Relaxed surfaces of MoSSe (P-3m1)

Miller indices refer to the conventional cell with roughly a = 3.2 Å, c = 12.7 Å. A slab's termination, or an adsorbate's site, needn't be the most stable one. Unless it was free, the lattice is the bulk crystal's, which may come from another functional.

A (0001) slab (2 Mo, 2 S and 2 Se atoms), relaxed in r2SCAN+D4:
6
Lattice="3.2397 0 0 -1.6199 2.8057 0 0 0 24.1162" pbc="T T F"
Se 0 1.87 7.29
Mo 1.62 0.935 8.979
S 0 1.87 10.499
S 1.62 0.935 13.617
Mo 0 1.87 15.137
Se 1.62 0.935 16.826
